Relaxed surfaces of Mo2C (Pbcn)

Miller indices refer to the conventional cell with roughly a = 4.7 Å, b = 6.0 Å, c = 5.2 Å. A slab's termination, or an adsorbate's site, needn't be the most stable one. Unless it was free, the lattice is the bulk crystal's, which may come from another functional.

A (111) slab (12 C and 24 Mo atoms), relaxed in r2SCAN:
36
Lattice="7.032 0 0 3.1698 6.9918 0 0 0 23.4035" pbc="T T F"
Mo 3.598 4.333 7.53
C 7.621 1.869 8.129
Mo 7.817 3.975 8.103
C 9.193 5.602 8.091
Mo 5.587 2.033 8.306
Mo 2.622 1.797 8.63
C 5.739 6.742 8.892
Mo 3.651 6.904 8.923
C 4.093 3.285 9.08
Mo 7.791 6.671 9.266
Mo 5.623 4.731 9.47
Mo 2.606 4.418 10.072
Mo 7.513 2.573 10.324
Mo 4.625 2.273 10.834
Mo 2.408 0.355 11.046
C 4.505 0.203 11.286
C 6.046 3.768 11.29
Mo 6.599 0.045 11.492
Mo 7.465 5.195 11.911
C 0.986 1.472 12.113
C 2.527 5.038 12.118
Mo 4.624 4.886 12.357
Mo 2.407 2.968 12.569
Mo 6.551 2.668 13.079
Mo 4.426 0.823 13.331
Mo 1.409 0.51 13.933
Mo 9.443 5.562 14.137
C 2.939 1.956 14.324
Mo 6.551 5.328 14.48
C 4.463 5.49 14.511
Mo 4.41 3.444 14.773
Mo 8.477 3.208 15.097
Mo 6.247 1.266 15.301
C 6.443 3.372 15.275
C 8.041 6.631 15.313
Mo 3.434 0.908 15.873

A (111) slab with H2O added as an adsorbate (12 C, 2 H, 24 Mo and 1 O atoms), relaxed in r2SCAN with the first 18 atoms held:
39
Lattice="7.032 0 0 3.1698 6.9918 0 0 0 23.4035" pbc="T T F"
Mo 3.598 4.333 6.28
C 9.193 5.602 6.841
C 7.621 1.869 6.879
Mo 7.817 3.975 6.853
Mo 5.587 2.033 7.056
Mo 2.622 1.797 7.38
C 5.739 6.742 7.642
Mo 3.651 6.904 7.673
C 4.093 3.285 7.83
Mo 7.791 6.671 8.016
Mo 5.623 4.731 8.22
Mo 2.606 4.418 8.822
Mo 7.513 2.573 9.074
Mo 4.625 2.273 9.584
Mo 2.408 0.355 9.796
C 4.505 0.203 10.036
C 6.046 3.768 10.04
Mo 6.599 0.045 10.242
Mo 7.467 5.194 10.656
C 0.989 1.475 10.863
C 2.53 5.036 10.87
Mo 4.628 4.886 11.109
Mo 2.414 2.963 11.326
Mo 6.553 2.668 11.832
Mo 4.405 0.827 12.07
Mo 1.415 0.513 12.682
Mo 9.447 5.558 12.889
C 2.945 1.95 13.105
Mo 6.556 5.324 13.215
C 4.469 5.494 13.256
Mo 4.41 3.447 13.522
Mo 8.474 3.214 13.85
Mo 6.248 1.281 14.032
C 6.441 3.384 14.049
C 8.046 6.647 14.044
Mo 3.445 0.881 14.663
H 1.458 0.17 16.171
H 5.547 5.926 16.198
O 5.538 6.881 16.373

A (111) slab with NH3 added as an adsorbate (12 C, 3 H, 24 Mo and 1 N atoms), relaxed in r2SCAN with the first 18 atoms held:
40
Lattice="7.032 0 0 3.1698 6.9918 0 0 0 23.4035" pbc="T T F"
Mo 3.598 4.333 6.28
C 9.193 5.602 6.841
C 7.621 1.869 6.879
Mo 7.817 3.975 6.853
Mo 5.587 2.033 7.056
Mo 2.622 1.797 7.38
C 5.739 6.742 7.642
Mo 3.651 6.904 7.673
C 4.093 3.285 7.83
Mo 7.791 6.671 8.016
Mo 5.623 4.731 8.22
Mo 2.606 4.418 8.822
Mo 7.513 2.573 9.074
Mo 4.625 2.273 9.584
Mo 2.408 0.355 9.796
C 4.505 0.203 10.036
C 6.046 3.768 10.04
Mo 6.599 0.045 10.242
Mo 7.468 5.195 10.656
C 0.989 1.477 10.86
C 2.53 5.037 10.871
Mo 4.629 4.887 11.111
Mo 2.415 2.964 11.326
Mo 6.553 2.668 11.828
Mo 4.406 0.826 12.073
Mo 1.418 0.512 12.671
Mo 9.449 5.557 12.892
C 2.941 1.946 13.106
Mo 6.559 5.321 13.213
C 4.472 5.495 13.261
Mo 4.407 3.443 13.523
Mo 8.474 3.214 13.847
Mo 6.242 1.278 14.038
C 6.44 3.377 14.04
C 8.045 6.639 14.049
Mo 3.45 0.875 14.67
H 4.772 6.336 15.849
N 5.561 6.746 16.349
H 6.101 5.981 16.741
H 2.014 0.318 17.103
